Relaxed crystal structures

RuSb2 (Pnnm), relaxed in r2SCAN:
{"group": "Pnnm", "cell": {"a": 5.979, "b": 6.714, "c": 3.214}, "sites": [["Ru", "2a", 0, 0, 0], ["Sb", "4g", 0.1825, 0.3588, 0]]}

ScRu2Sb (Fm-3m), relaxed in r2SCAN:
{"group": "Fm-3m", "cell": {"a": 6.345}, "sites": [["Sc", "4a", 0, 0, 0], ["Ru", "8c", 0.25, 0.25, 0.25], ["Sb", "4b", 0.5, 0.5, 0.5]]}

Zr2Ru3Sb2 (R3m), relaxed in r2SCAN:
{"group": "R3m", "cell": {"a": 4.504, "c": 21.957}, "sites": [["Zr", "3a", 0, 0, 0], ["Ru", "3a", 0, 0, 0.1263], ["Sb", "3a", 0, 0, 0.2511], ["Ru", "3a", 0, 0, 0.3807], ["Zr", "3a", 0, 0, 0.5078], ["Ru", "3a", 0, 0, 0.6323], ["Sb", "3a", 0, 0, 0.7589]]}
